Relaxed structures from a DFT study of Si vacancy in Ni2Si (Pnma)

They can include metastable forms and reference structures, such as a clean host or a free molecule. Learned potentials proposed many of the starting structures, and made any amorphous part.

A periodic cell (Ni96Si47), relaxed in r2SCAN:
143
Lattice="9.8632 0 7.0088 9.8632 0 -7.0088 0 11.0927 -7.0088" pbc="T T T"
Ni 10.085 10.18 -12.593
Ni 9.015 8.323 -10.931
Ni 10.69 6.472 -10.097
Ni 5.785 10.165 -10.084
Ni 10.698 10.175 -10.098
Si 8.426 6.466 -9.708
Si 8.43 10.177 -9.706
Si 13.338 10.182 -9.737
Ni 7.185 8.316 -9.067
Ni 12.113 8.323 -9.078
Ni 4.721 8.315 -8.464
Ni 14.581 8.311 -8.451
Ni 9.662 4.592 -8.443
Ni 9.645 8.324 -8.442
Si 10.973 2.744 -7.798
Si 5.971 6.471 -7.816
Si 10.897 6.464 -7.816
Si 5.885 10.2 -7.765
Si 10.903 10.169 -7.815
Si 15.818 10.172 -7.814
Ni 8.224 2.764 -7.43
Ni 8.242 6.465 -7.427
Ni 13.168 6.461 -7.426
Ni 3.368 10.22 -7.407
Ni 8.196 10.167 -7.428
Ni 13.178 10.169 -7.436
Ni 18.087 10.178 -7.43
Ni 6.559 4.623 -6.592
Ni 11.504 4.616 -6.593
Ni 6.552 8.329 -6.598
Ni 11.491 8.317 -6.594
Ni 16.422 8.319 -6.591
Si 8.829 0.925 -6.204
Si 8.83 4.612 -6.206
Si 13.777 4.591 -6.221
Si 8.818 8.326 -6.203
Si 13.762 8.317 -6.208
Si 3.914 8.351 -6.221
Ni 10.085 2.762 -5.584
Ni 5.142 6.482 -5.574
Ni 10.074 6.468 -5.572
Ni 15.005 6.46 -5.574
Ni 10.073 10.167 -5.569
Ni 15.012 10.167 -5.565
Ni 5.136 10.19 -5.528
Ni 12.535 2.828 -4.975
Ni 2.672 10.114 -4.975
Ni 7.617 2.763 -4.943
Ni 2.677 6.474 -4.947
Ni 7.606 6.48 -4.947
Ni 12.54 6.468 -4.947
Ni 17.47 6.462 -4.947
Ni 7.611 10.197 -4.925
Ni 12.544 10.16 -4.949
Ni 17.481 10.179 -4.943
Si 6.355 0.925 -4.3
Si 11.373 0.925 -4.324
Si 6.368 4.622 -4.308
Si 11.281 4.624 -4.308
Si 16.215 4.599 -4.321
Si 1.417 8.318 -4.308
Si 6.352 8.343 -4.321
Si 11.295 8.317 -4.31
Si 16.231 8.32 -4.308
Ni 13.847 0.925 -3.997
Ni 9.071 0.925 -3.93
Ni 4.097 4.622 -3.925
Ni 9.015 4.619 -3.922
Ni 13.954 4.621 -3.928
Ni 4.091 8.321 -3.928
Ni 9.025 8.325 -3.922
Ni 13.96 8.321 -3.925
Ni 5.786 2.777 -3.075
Ni 10.697 2.767 -3.089
Ni 15.606 2.766 -3.08
Ni 5.776 6.48 -3.092
Ni 10.69 6.47 -3.088
Ni 15.64 6.462 -3.092
Ni 5.742 10.176 -3.08
Ni 10.715 10.166 -3.079
Si 3.51 2.772 -2.682
Si 8.43 2.765 -2.698
Si 13.338 2.76 -2.728
Si 18.31 2.764 -2.697
Si 3.504 6.474 -2.702
Si 8.426 6.476 -2.7
Si 13.367 6.468 -2.702
Si 8.447 10.178 -2.697
Si 13.373 10.171 -2.682
Ni 7.186 0.925 -2.057
Ni 17.045 0.925 -2.092
Ni 2.257 4.629 -2.072
Ni 7.185 4.627 -2.059
Ni 12.113 4.619 -2.07
Ni 17.049 4.612 -2.069
Ni 7.186 8.33 -2.068
Ni 12.12 8.313 -2.072
Ni 2.258 0.925 -2.048
Ni 12.098 0.925 -2.043
Ni 4.722 0.925 -1.503
Ni 14.573 0.925 -1.471
Ni 4.721 4.627 -1.455
Ni 9.636 0.925 -1.423
Ni 9.645 4.618 -1.434
Ni 14.581 4.631 -1.443
Ni 9.662 8.35 -1.434
Si 5.884 2.742 -0.756
Si 10.903 2.773 -0.806
Si 15.818 2.769 -0.805
Si 5.971 6.471 -0.808
Si 10.897 6.478 -0.808
Si 10.973 10.198 -0.789
Ni 3.368 2.722 -0.399
Ni 8.196 2.775 -0.419
Ni 13.178 2.773 -0.428
Ni 8.242 6.478 -0.418
Ni 13.168 6.481 -0.417
Ni 6.566 0.925 0.43
Ni 11.493 0.925 0.425
Ni 16.418 0.925 0.417
Ni 6.552 4.613 0.411
Ni 11.491 4.625 0.415
Ni 11.504 8.326 0.416
Ni 1.753 0.925 0.454
Si 8.816 0.925 0.808
Si 13.771 0.925 0.791
Si 8.818 4.616 0.805
Si 13.762 4.625 0.8
Si 8.831 8.33 0.803
Ni 10.073 2.776 1.44
Ni 15.012 2.775 1.443
Ni 10.074 6.474 1.437
Ni 5.136 2.752 1.481
Ni 7.611 2.745 2.084
Ni 12.544 2.782 2.06
Si 6.244 0.924 2.671
Si 11.322 0.925 2.707
Si 11.295 4.625 2.698
Ni 9.066 0.925 3.087
Ni 13.945 0.925 3.075
Ni 9.025 4.617 3.087
Ni 10.715 2.776 3.93
Ni 9.668 0.924 5.583

A periodic cell (Ni96Si47), relaxed in r2SCAN:
143
Lattice="9.8632 0 7.0088 9.8632 0 -7.0088 0 11.0927 -7.0088" pbc="T T T"
Ni 10.085 10.153 -12.577
Ni 9.034 8.328 -10.935
Ni 10.703 6.478 -10.104
Ni 5.777 10.167 -10.089
Ni 10.728 10.203 -10.114
Si 8.43 6.474 -9.714
Si 8.457 10.189 -9.712
Si 13.338 10.167 -9.717
Ni 7.194 8.328 -9.079
Ni 12.112 8.325 -9.073
Ni 9.649 4.62 -8.464
Ni 4.728 8.291 -8.467
Ni 9.644 8.345 -8.451
Ni 14.586 8.323 -8.449
Si 10.893 2.763 -7.784
Si 5.992 6.459 -7.826
Si 10.879 6.489 -7.823
Si 5.87 10.187 -7.768
Si 10.901 10.182 -7.824
Si 15.848 10.177 -7.813
Ni 3.3 10.133 -7.465
Ni 8.262 2.77 -7.421
Ni 8.257 6.469 -7.426
Ni 13.155 6.478 -7.433
Ni 8.181 10.172 -7.434
Ni 13.169 10.169 -7.432
Ni 18.115 10.175 -7.427
Ni 6.589 4.614 -6.594
Ni 11.459 4.641 -6.597
Ni 6.571 8.303 -6.608
Ni 11.487 8.33 -6.596
Ni 16.431 8.325 -6.593
Si 8.888 0.932 -6.205
Si 8.865 4.614 -6.203
Si 13.712 4.622 -6.198
Si 3.885 8.31 -6.217
Si 8.82 8.335 -6.207
Si 13.76 8.321 -6.21
Ni 5.152 6.466 -5.585
Ni 10.073 6.493 -5.569
Ni 15.002 6.467 -5.58
Ni 10.066 10.174 -5.577
Ni 15.018 10.173 -5.576
Ni 10.147 2.777 -5.514
Ni 5.168 10.067 -5.512
Ni 12.538 6.458 -4.955
Ni 2.689 10.149 -4.983
Ni 12.54 10.155 -4.954
Ni 7.63 2.763 -4.94
Ni 2.682 6.468 -4.95
Ni 7.618 6.457 -4.941
Ni 17.47 6.471 -4.945
Ni 7.605 10.222 -4.922
Ni 17.487 10.192 -4.937
Si 6.354 0.93 -4.303
Si 11.446 1.007 -4.342
Si 6.368 4.614 -4.312
Si 11.373 4.551 -4.315
Si 16.197 4.608 -4.318
Si 1.446 8.333 -4.309
Si 6.376 8.327 -4.315
Si 11.289 8.311 -4.316
Si 16.237 8.33 -4.311
Ni 9.107 0.935 -3.931
Ni 13.814 0.943 -3.883
Ni 4.098 4.62 -3.922
Ni 9.064 4.609 -3.924
Ni 13.908 4.613 -3.914
Ni 4.093 8.311 -3.921
Ni 9.016 8.323 -3.928
Ni 13.963 8.315 -3.933
Ni 5.782 2.781 -3.071
Ni 10.703 2.767 -3.058
Ni 15.562 2.769 -3.078
Ni 10.713 6.449 -3.105
Ni 5.776 6.472 -3.095
Ni 15.645 6.474 -3.095
Ni 5.752 10.168 -3.071
Ni 10.706 10.158 -3.091
Si 3.499 2.772 -2.696
Si 8.422 2.764 -2.703
Si 13.3 2.78 -2.702
Si 18.31 2.766 -2.703
Si 3.504 6.474 -2.703
Si 8.45 6.461 -2.705
Si 13.372 6.468 -2.705
Si 8.431 10.178 -2.705
Si 13.363 10.167 -2.716
Ni 2.246 0.921 -2.05
Ni 7.18 0.92 -2.062
Ni 17.038 0.937 -2.117
Ni 2.253 4.634 -2.061
Ni 7.188 4.631 -2.067
Ni 12.112 4.619 -2.064
Ni 17.046 4.61 -2.084
Ni 7.192 8.313 -2.067
Ni 12.115 8.306 -2.076
Ni 12.098 0.935 -2.026
Ni 4.699 0.925 -1.54
Ni 9.627 0.934 -1.412
Ni 14.588 0.916 -1.438
Ni 4.717 4.645 -1.448
Ni 9.642 4.601 -1.426
Ni 14.59 4.631 -1.437
Ni 9.652 8.32 -1.45
Si 10.913 2.769 -0.785
Si 15.843 2.768 -0.81
Si 5.972 6.479 -0.811
Si 10.886 6.461 -0.818
Si 10.904 10.168 -0.804
Si 5.853 2.752 -0.745
Ni 3.278 2.804 -0.422
Ni 8.17 2.777 -0.423
Ni 13.189 2.776 -0.411
Ni 8.243 6.469 -0.42
Ni 13.156 6.463 -0.426
Ni 1.651 0.911 0.413
Ni 6.535 0.927 0.421
Ni 11.49 0.923 0.434
Ni 16.463 0.929 0.418
Ni 6.563 4.636 0.406
Ni 11.491 4.623 0.42
Ni 11.481 8.307 0.41
Ni 4.045 0.922 0.764
Si 8.789 0.93 0.809
Si 13.764 0.924 0.792
Si 8.811 4.609 0.807
Si 13.765 4.621 0.805
Si 8.835 8.32 0.801
Ni 10.067 2.773 1.442
Ni 15.023 2.771 1.438
Ni 10.072 6.465 1.438
Ni 5.137 2.879 1.491
Ni 7.601 2.729 2.099
Ni 12.543 2.787 2.059
Si 6.165 0.931 2.64
Si 11.326 0.926 2.713
Si 11.289 4.625 2.7
Ni 9.078 0.926 3.079
Ni 13.943 0.928 3.061
Ni 9.021 4.62 3.08
Ni 10.716 2.782 3.933
Ni 9.651 0.922 5.552

A periodic cell (Ni96Si47), relaxed in r2SCAN:
143
Lattice="9.8632 0 7.0088 9.8632 0 -7.0088 0 11.0927 -7.0088" pbc="T T T"
Ni 10.09 10.207 -12.613
Ni 9.039 8.315 -10.927
Ni 10.733 6.462 -10.074
Ni 5.781 10.15 -10.104
Ni 10.713 10.17 -10.1
Si 8.437 6.452 -9.715
Si 13.33 10.145 -9.706
Si 8.451 10.155 -9.71
Ni 7.19 8.305 -9.087
Ni 12.126 8.299 -9.058
Ni 4.723 8.34 -8.456
Ni 14.586 8.299 -8.456
Ni 9.642 4.693 -8.438
Ni 9.67 8.261 -8.438
Si 10.648 2.773 -7.788
Si 11.035 6.422 -7.792
Si 5.946 6.474 -7.827
Si 10.878 10.143 -7.805
Si 5.925 10.211 -7.799
Si 15.809 10.165 -7.827
Ni 8.218 2.773 -7.446
Ni 13.295 6.343 -7.387
Ni 8.192 6.467 -7.431
Ni 8.259 10.13 -7.431
Ni 13.162 10.147 -7.423
Ni 18.055 10.172 -7.431
Ni 3.432 10.295 -7.387
Ni 11.607 4.528 -6.583
Ni 6.53 4.615 -6.61
Ni 6.567 8.328 -6.608
Ni 11.508 8.297 -6.584
Ni 16.43 8.311 -6.608
Si 8.794 0.925 -6.201
Ni 14.223 4.187 -6.17
Si 8.794 4.621 -6.201
Si 8.832 8.297 -6.196
Si 13.774 8.281 -6.222
Si 3.91 8.358 -6.222
Ni 10.09 6.432 -5.604
Ni 5.146 6.488 -5.578
Ni 15.035 6.476 -5.552
Ni 5.171 10.163 -5.553
Ni 15.009 10.15 -5.578
Ni 10.043 2.773 -5.539
Ni 10.085 10.138 -5.543
Ni 12.525 2.773 -4.959
Ni 12.548 6.489 -4.982
Ni 2.685 10.149 -4.982
Ni 7.605 2.773 -4.948
Ni 17.485 6.434 -4.919
Ni 2.681 6.488 -4.948
Ni 7.616 6.476 -4.943
Ni 7.622 10.204 -4.919
Ni 12.544 10.15 -4.948
Ni 17.48 10.163 -4.943
Si 16.035 4.591 -4.423
Si 6.372 0.921 -4.305
Si 11.359 0.924 -4.31
Si 6.372 4.625 -4.305
Si 11.359 4.622 -4.31
Si 1.445 8.33 -4.298
Si 6.358 8.348 -4.327
Si 11.308 8.309 -4.298
Si 16.221 8.29 -4.327
Ni 4.102 4.659 -3.958
Ni 9.063 0.923 -3.934
Ni 13.829 0.906 -3.87
Ni 9.063 4.623 -3.934
Ni 13.829 4.64 -3.871
Ni 4.09 8.31 -3.923
Ni 9.039 8.324 -3.918
Ni 13.953 8.329 -3.923
Ni 15.521 2.773 -3.151
Ni 10.703 2.773 -3.077
Ni 5.781 6.489 -3.095
Ni 10.712 6.468 -3.091
Ni 15.605 6.453 -3.09
Ni 5.742 10.185 -3.09
Ni 10.733 10.177 -3.065
Ni 5.871 2.773 -3.037
Si 3.58 2.773 -2.848
Si 8.421 2.773 -2.704
Si 13.282 2.773 -2.698
Si 18.304 2.773 -2.722
Si 3.5 6.448 -2.668
Si 8.451 6.484 -2.702
Si 13.331 6.494 -2.698
Si 8.437 10.186 -2.706
Si 13.363 10.191 -2.668
Ni 7.212 0.878 -2.07
Ni 17.013 0.957 -2.137
Ni 17.013 4.589 -2.137
Ni 7.212 4.668 -2.07
Ni 7.19 8.333 -2.078
Ni 12.088 0.909 -2.01
Ni 2.281 1.022 -2.029
Ni 2.281 4.524 -2.029
Ni 12.088 4.637 -2.01
Ni 12.126 8.339 -2.049
Ni 4.745 1.004 -1.549
Ni 4.745 4.542 -1.549
Ni 9.642 0.921 -1.443
Ni 14.564 0.919 -1.447
Ni 9.642 4.625 -1.443
Ni 14.564 4.626 -1.447
Ni 9.67 8.378 -1.429
Si 10.884 2.773 -0.791
Si 15.802 2.773 -0.842
Si 5.925 6.428 -0.79
Si 10.877 6.496 -0.796
Si 11.035 10.217 -0.783
Si 5.87 2.773 -0.56
Si 3.197 2.774 -0.386
Ni 8.22 2.773 -0.423
Ni 13.16 2.773 -0.419
Ni 8.259 6.508 -0.422
Ni 13.162 6.492 -0.414
Ni 6.691 0.887 0.393
Ni 11.469 0.909 0.43
Ni 16.394 0.931 0.399
Ni 1.745 1.018 0.426
Ni 11.468 4.637 0.43
Ni 6.692 4.659 0.393
Ni 11.508 8.341 0.424
Si 8.889 0.916 0.8
Si 13.759 0.915 0.782
Ni 4.359 1.359 0.838
Si 8.889 4.63 0.8
Si 13.759 4.63 0.782
Si 8.832 8.341 0.813
Ni 10.082 2.773 1.459
Ni 15.004 2.773 1.456
Ni 10.084 6.5 1.466
Ni 12.538 2.773 2.029
Ni 7.58 2.773 2.086
Si 6.171 0.955 2.585
Si 11.326 0.918 2.713
Si 11.326 4.628 2.713
Ni 9.07 0.934 3.079
Ni 13.965 0.887 3.051
Ni 9.069 4.611 3.08
Ni 10.705 2.773 3.921
Ni 9.642 0.853 5.579

A periodic cell (Ni96Si47), relaxed in r2SCAN:
143
Lattice="9.8632 0 7.0088 9.8632 0 -7.0088 0 11.0927 -7.0088" pbc="T T T"
Ni 10.075 10.193 -12.585
Ni 9.023 8.341 -10.922
Ni 10.709 6.471 -10.104
Ni 10.706 10.182 -10.108
Ni 5.683 10.205 -10.023
Si 13.332 10.174 -9.766
Si 8.443 6.474 -9.7
Si 8.432 10.197 -9.688
Ni 7.184 8.335 -9.082
Ni 12.116 8.318 -9.082
Ni 4.731 8.293 -8.476
Ni 14.589 8.312 -8.466
Ni 9.65 4.584 -8.422
Ni 9.643 8.334 -8.438
Si 11.033 2.764 -7.822
Si 5.973 6.462 -7.819
Si 10.887 6.459 -7.829
Si 10.91 10.171 -7.821
Si 15.812 10.174 -7.807
Si 5.872 10.201 -7.697
Ni 3.313 10.106 -7.529
Ni 13.19 10.171 -7.465
Ni 8.185 2.768 -7.422
Ni 8.24 6.462 -7.421
Ni 13.152 6.483 -7.442
Ni 8.186 10.175 -7.421
Ni 18.084 10.185 -7.416
Ni 6.543 4.615 -6.577
Ni 11.496 4.631 -6.59
Ni 6.574 8.299 -6.599
Ni 11.486 8.31 -6.604
Ni 16.434 8.34 -6.575
Si 8.808 0.936 -6.193
Si 8.818 4.607 -6.198
Si 13.767 4.624 -6.245
Si 3.89 8.315 -6.228
Si 8.818 8.322 -6.197
Si 13.765 8.32 -6.231
Ni 10.085 2.759 -5.609
Ni 5.139 6.472 -5.579
Ni 10.065 6.467 -5.57
Ni 15.012 6.471 -5.588
Ni 10.074 10.151 -5.574
Ni 5.175 10.081 -5.491
Ni 15.002 10.172 -5.548
Ni 12.566 2.805 -5.054
Ni 2.679 6.47 -4.962
Ni 12.537 6.469 -4.954
Ni 2.688 10.128 -5.023
Ni 12.525 10.147 -5.026
Ni 7.597 2.771 -4.913
Ni 7.599 6.437 -4.937
Ni 17.488 6.486 -4.93
Ni 7.628 10.205 -4.898
Ni 17.456 10.208 -4.905
Si 11.365 0.929 -4.342
Si 6.303 0.954 -4.3
Si 6.285 4.59 -4.284
Si 11.308 4.602 -4.315
Si 16.237 4.617 -4.301
Si 1.437 8.33 -4.312
Si 6.376 8.325 -4.308
Si 11.282 8.305 -4.321
Si 16.229 8.342 -4.289
Ni 13.855 0.928 -4.005
Ni 9.059 0.934 -3.922
Ni 4.033 4.567 -3.893
Ni 9.035 4.602 -3.923
Ni 13.951 4.627 -3.942
Ni 4.088 8.301 -3.93
Ni 9.016 8.312 -3.915
Ni 13.963 8.296 -3.949
Ni 10.707 2.757 -3.101
Ni 15.607 2.775 -3.067
Ni 5.775 6.476 -3.092
Ni 10.688 6.454 -3.095
Ni 15.649 6.47 -3.094
Ni 5.748 10.171 -3.066
Ni 10.735 10.166 -3.094
Ni 5.615 2.748 -2.98
Si 13.324 2.769 -2.758
Si 13.22 10.1 -2.818
Si 8.431 2.754 -2.684
Si 18.332 2.772 -2.686
Si 3.494 6.448 -2.721
Si 8.423 6.459 -2.699
Si 13.378 6.453 -2.706
Si 8.463 10.182 -2.684
Ni 12.107 0.925 -2.057
Ni 17.052 0.928 -2.091
Ni 7.179 4.6 -2.086
Ni 12.109 4.614 -2.07
Ni 17.055 4.622 -2.058
Ni 7.192 8.328 -2.058
Ni 12.101 8.261 -2.064
Ni 2.282 0.932 -2.032
Ni 7.087 0.936 -2.022
Ni 2.259 4.631 -2.023
Si 4.551 1.045 -1.725
Ni 14.577 0.925 -1.501
Ni 14.582 4.632 -1.452
Ni 4.752 4.732 -1.461
Ni 9.628 0.922 -1.435
Ni 9.644 4.606 -1.444
Ni 9.651 8.346 -1.434
Si 10.903 2.771 -0.805
Si 15.791 2.771 -0.793
Si 6.018 6.502 -0.81
Si 10.876 6.462 -0.804
Si 10.916 10.195 -0.794
Si 5.923 2.84 -0.706
Ni 3.423 2.846 -0.585
Ni 13.188 2.781 -0.451
Ni 8.221 2.781 -0.408
Ni 8.277 6.483 -0.408
Ni 13.156 6.455 -0.422
Ni 1.734 0.923 0.421
Ni 11.483 0.922 0.419
Ni 16.401 0.924 0.415
Ni 11.477 4.623 0.426
Ni 6.63 4.678 0.434
Ni 11.472 8.315 0.413
Ni 4.212 0.914 0.503
Ni 6.653 0.956 0.472
Si 8.874 0.927 0.818
Si 13.778 0.932 0.754
Si 8.872 4.62 0.818
Si 13.757 4.612 0.826
Si 8.841 8.337 0.815
Ni 10.094 2.777 1.459
Ni 15.009 2.764 1.49
Ni 5.196 2.865 1.497
Ni 10.082 6.482 1.461
Ni 12.551 2.765 1.989
Ni 7.646 2.756 2.12
Si 6.242 0.931 2.679
Si 11.381 0.952 2.731
Si 11.385 4.588 2.75
Ni 9.108 0.922 3.098
Ni 13.876 0.922 3.072
Ni 9.073 4.631 3.096
Ni 10.716 2.773 3.947
Ni 9.661 0.952 5.605

A periodic cell (Ni96Si47), relaxed in r2SCAN:
143
Lattice="9.8632 0 7.0088 9.8632 0 -7.0088 0 11.0927 -7.0088" pbc="T T T"
Ni 10.084 10.159 -12.557
Ni 9.009 8.309 -10.93
Ni 10.714 6.473 -10.096
Ni 10.655 10.133 -10.067
Ni 5.773 10.163 -10.094
Si 13.344 10.228 -9.751
Si 8.44 6.459 -9.708
Si 8.398 10.173 -9.697
Ni 7.183 8.305 -9.076
Ni 12.121 8.344 -9.077
Ni 4.728 8.292 -8.467
Ni 14.596 8.345 -8.451
Ni 9.655 4.606 -8.439
Ni 9.636 8.331 -8.444
Si 10.914 2.77 -7.821
Si 5.993 6.454 -7.831
Si 10.878 6.474 -7.811
Si 5.87 10.185 -7.772
Si 10.88 10.192 -7.797
Si 15.878 10.183 -7.821
Ni 13.148 6.521 -7.462
Ni 3.29 10.133 -7.45
Ni 13.155 10.174 -7.451
Ni 8.219 2.771 -7.426
Ni 8.262 6.455 -7.422
Ni 8.178 10.17 -7.415
Ni 18.142 10.184 -7.423
Ni 6.575 4.605 -6.605
Ni 11.53 4.619 -6.568
Ni 6.588 8.291 -6.616
Ni 11.465 8.332 -6.598
Ni 16.468 8.346 -6.599
Si 13.856 4.736 -6.281
Si 8.888 0.948 -6.191
Si 8.846 4.6 -6.187
Si 3.87 8.3 -6.219
Si 8.827 8.328 -6.199
Si 13.735 8.35 -6.209
Ni 5.151 6.461 -5.597
Ni 10.082 6.466 -5.566
Ni 15.021 6.554 -5.589
Ni 10.055 10.177 -5.56
Ni 15.018 10.186 -5.596
Ni 10.177 2.79 -5.505
Ni 5.171 10.038 -5.537
Si 12.644 2.683 -5.227
Ni 2.68 6.485 -4.969
Ni 12.553 6.464 -4.969
Ni 12.541 10.148 -4.962
Ni 7.639 2.771 -4.926
Ni 17.459 6.432 -4.926
Ni 7.622 6.455 -4.938
Ni 2.684 10.143 -4.95
Ni 17.482 10.184 -4.944
Ni 7.588 10.264 -4.896
Si 6.354 0.927 -4.311
Si 6.352 4.617 -4.32
Si 16.112 4.596 -4.298
Si 1.428 8.32 -4.314
Si 6.383 8.334 -4.327
Si 11.292 8.314 -4.317
Si 16.237 8.325 -4.313
Si 11.332 0.864 -4.224
Si 11.346 4.624 -4.235
Ni 4.073 4.625 -3.968
Ni 9.053 0.924 -3.902
Ni 13.739 4.42 -3.943
Ni 9.069 4.612 -3.906
Ni 4.097 8.328 -3.922
Ni 9.012 8.334 -3.925
Ni 13.957 8.309 -3.925
Ni 13.671 1.189 -3.798
Ni 5.763 2.78 -3.085
Ni 5.775 6.484 -3.11
Ni 10.692 6.485 -3.084
Ni 15.615 6.464 -3.103
Ni 5.744 10.163 -3.078
Ni 10.723 10.158 -3.083
Ni 10.705 2.752 -3.049
Ni 15.536 2.778 -3.038
Si 3.469 2.771 -2.771
Si 13.352 6.408 -2.75
Si 8.442 2.769 -2.672
Si 18.301 2.764 -2.7
Si 3.497 6.484 -2.732
Si 8.437 6.467 -2.697
Si 8.445 10.19 -2.704
Si 13.355 10.166 -2.71
Ni 7.163 0.928 -2.053
Ni 17.034 0.932 -2.136
Ni 2.258 4.632 -2.063
Ni 7.188 4.631 -2.076
Ni 17.048 4.616 -2.091
Ni 7.199 8.324 -2.069
Ni 12.127 8.291 -2.071
Ni 2.244 0.933 -2.034
Ni 12.061 0.903 -1.959
Ni 12.097 4.614 -2.012
Ni 4.688 0.924 -1.532
Ni 14.591 0.864 -1.483
Ni 4.733 4.676 -1.517
Ni 14.589 4.67 -1.516
Ni 9.607 0.956 -1.379
Ni 9.637 4.572 -1.392
Ni 9.655 8.316 -1.449
Si 5.848 2.76 -0.771
Si 11.008 2.765 -0.809
Si 15.771 2.766 -0.821
Si 10.891 6.439 -0.809
Si 5.984 6.506 -0.829
Si 10.899 10.17 -0.795
Ni 3.342 2.849 -0.467
Ni 13.279 2.77 -0.539
Ni 13.166 6.46 -0.45
Ni 8.124 2.781 -0.403
Ni 8.243 6.463 -0.41
Ni 1.617 0.93 0.448
Ni 6.512 0.931 0.434
Ni 16.468 0.937 0.407
Ni 11.528 4.612 0.426
Ni 6.511 4.654 0.406
Ni 11.466 8.298 0.407
Ni 11.494 0.927 0.456
Si 13.801 4.602 0.738
Ni 4.036 0.909 0.806
Si 8.761 0.938 0.829
Si 13.771 0.938 0.751
Si 8.767 4.6 0.829
Si 8.855 8.313 0.805
Ni 10.06 2.781 1.409
Ni 15.029 2.763 1.441
Ni 10.069 6.442 1.442
Ni 5.127 2.891 1.501
Ni 12.549 2.779 1.988
Ni 7.572 2.715 2.129
Si 6.024 0.936 2.647
Si 11.351 0.929 2.723
Si 11.309 4.622 2.693
Ni 13.935 0.919 3.045
Ni 9.109 0.935 3.083
Ni 9.043 4.607 3.087
Ni 10.718 2.784 3.911
Ni 9.65 0.936 5.566

A periodic cell (Ni96Si47), relaxed in r2SCAN:
143
Lattice="9.8632 0 7.0088 9.8632 0 -7.0088 0 11.0927 -7.0088" pbc="T T T"
Ni 10.05 10.123 -12.558
Ni 9.011 8.314 -10.924
Ni 10.697 6.498 -10.111
Ni 5.72 10.161 -10.064
Ni 10.716 10.191 -10.103
Si 13.317 10.209 -9.793
Si 8.454 6.445 -9.697
Si 8.455 10.174 -9.692
Ni 7.191 8.312 -9.075
Ni 12.12 8.339 -9.091
Ni 4.723 8.263 -8.486
Ni 14.588 8.322 -8.478
Ni 9.689 4.525 -8.402
Ni 9.645 8.354 -8.444
Si 5.995 6.45 -7.827
Si 10.858 6.479 -7.826
Si 10.911 10.197 -7.812
Si 15.828 10.185 -7.835
Si 5.93 10.109 -7.737
Ni 3.427 10.188 -7.497
Ni 13.194 10.178 -7.48
Ni 8.155 2.762 -7.424
Ni 8.269 6.456 -7.425
Ni 13.145 6.49 -7.427
Ni 8.194 10.189 -7.41
Ni 18.1 10.187 -7.418
Ni 6.557 4.622 -6.587
Ni 11.47 4.682 -6.564
Ni 6.572 8.283 -6.584
Ni 11.48 8.326 -6.611
Ni 16.424 8.339 -6.587
Si 13.746 4.531 -6.324
Si 8.873 0.94 -6.211
Si 8.842 4.599 -6.211
Si 3.908 8.338 -6.246
Si 8.828 8.341 -6.204
Si 13.766 8.318 -6.245
Ni 10.091 2.783 -5.608
Ni 14.992 6.444 -5.592
Ni 5.136 6.474 -5.573
Ni 5.119 10.205 -5.561
Ni 10.063 10.198 -5.592
Ni 15.008 10.166 -5.568
Ni 10.054 6.497 -5.55
Ni 12.53 2.844 -5.128
Ni 2.68 6.482 -4.952
Ni 7.608 6.476 -4.954
Ni 12.518 6.475 -4.954
Ni 2.656 10.135 -5.038
Ni 12.524 10.117 -5.034
Ni 7.627 2.764 -4.939
Ni 17.484 6.445 -4.934
Ni 7.605 10.234 -4.903
Ni 17.467 10.188 -4.914
Si 6.336 0.926 -4.325
Si 11.366 0.951 -4.313
Si 6.354 4.629 -4.301
Si 11.279 4.61 -4.299
Si 16.213 4.605 -4.301
Si 1.424 8.333 -4.319
Si 11.266 8.296 -4.33
Si 16.255 8.306 -4.306
Si 6.363 8.367 -4.323
Ni 13.821 0.965 -4.088
Ni 13.913 4.62 -3.97
Ni 4.09 8.345 -3.958
Ni 13.986 8.26 -3.97
Ni 9.062 0.927 -3.914
Ni 4.101 4.609 -3.888
Ni 9.007 4.617 -3.913
Ni 9.006 8.343 -3.919
Ni 10.671 2.769 -3.086
Ni 15.647 6.449 -3.099
Ni 5.802 6.517 -3.109
Ni 10.667 6.45 -3.083
Ni 10.732 10.132 -3.106
Ni 5.724 10.199 -3.101
Ni 5.868 2.769 -3.045
Ni 15.581 2.78 -3.044
Si 13.308 2.77 -2.773
Si 13.256 10.034 -2.825
Si 8.381 2.758 -2.684
Si 18.449 2.765 -2.652
Si 13.376 6.437 -2.707
Si 3.53 6.5 -2.724
Si 8.41 6.487 -2.703
Si 8.484 10.21 -2.675
Ni 3.551 2.765 -2.321
Ni 17.062 0.947 -2.117
Ni 12.101 4.607 -2.063
Ni 17.075 4.596 -2.077
Ni 7.186 4.662 -2.051
Ni 12.103 8.239 -2.067
Ni 7.191 8.371 -2.067
Ni 2.276 0.755 -2.002
Ni 7.142 0.87 -2.031
Ni 12.098 0.946 -2.047
Ni 2.243 4.764 -1.993
Si 4.738 0.879 -1.84
Ni 14.573 0.922 -1.539
Ni 14.581 4.638 -1.46
Ni 9.624 0.957 -1.384
Ni 9.634 4.57 -1.411
Ni 4.749 4.771 -1.449
Ni 9.65 8.331 -1.43
Si 10.927 2.77 -0.787
Si 15.781 2.766 -0.783
Si 10.874 6.441 -0.794
Si 6.024 6.521 -0.817
Si 10.942 10.157 -0.8
Si 1.805 2.749 -0.732
Si 5.721 2.85 -0.714
Ni 8.083 2.777 -0.416
Ni 13.209 2.783 -0.441
Ni 13.155 6.449 -0.416
Ni 8.274 6.462 -0.407
Ni 3.885 1.48 0.086
Ni 11.533 0.937 0.446
Ni 16.431 0.914 0.403
Ni 6.481 0.957 0.409
Ni 6.577 4.661 0.423
Ni 11.494 8.303 0.409
Ni 1.564 0.858 0.466
Ni 11.493 4.607 0.452
Si 13.823 0.93 0.726
Si 8.748 0.96 0.837
Si 8.83 4.583 0.83
Si 13.772 4.612 0.831
Si 8.823 8.312 0.809
Ni 10.102 2.756 1.485
Ni 15.033 2.762 1.482
Ni 10.079 6.46 1.45
Ni 5.196 2.863 1.561
Ni 12.593 2.778 2.054
Ni 7.65 2.754 2.165
Si 6.241 0.953 2.674
Si 11.403 0.942 2.756
Si 11.404 4.593 2.778
Ni 13.882 0.881 3.031
Ni 9.144 0.928 3.1
Ni 9.118 4.614 3.106
Ni 10.857 2.763 4.053
Ni 9.69 0.99 5.606
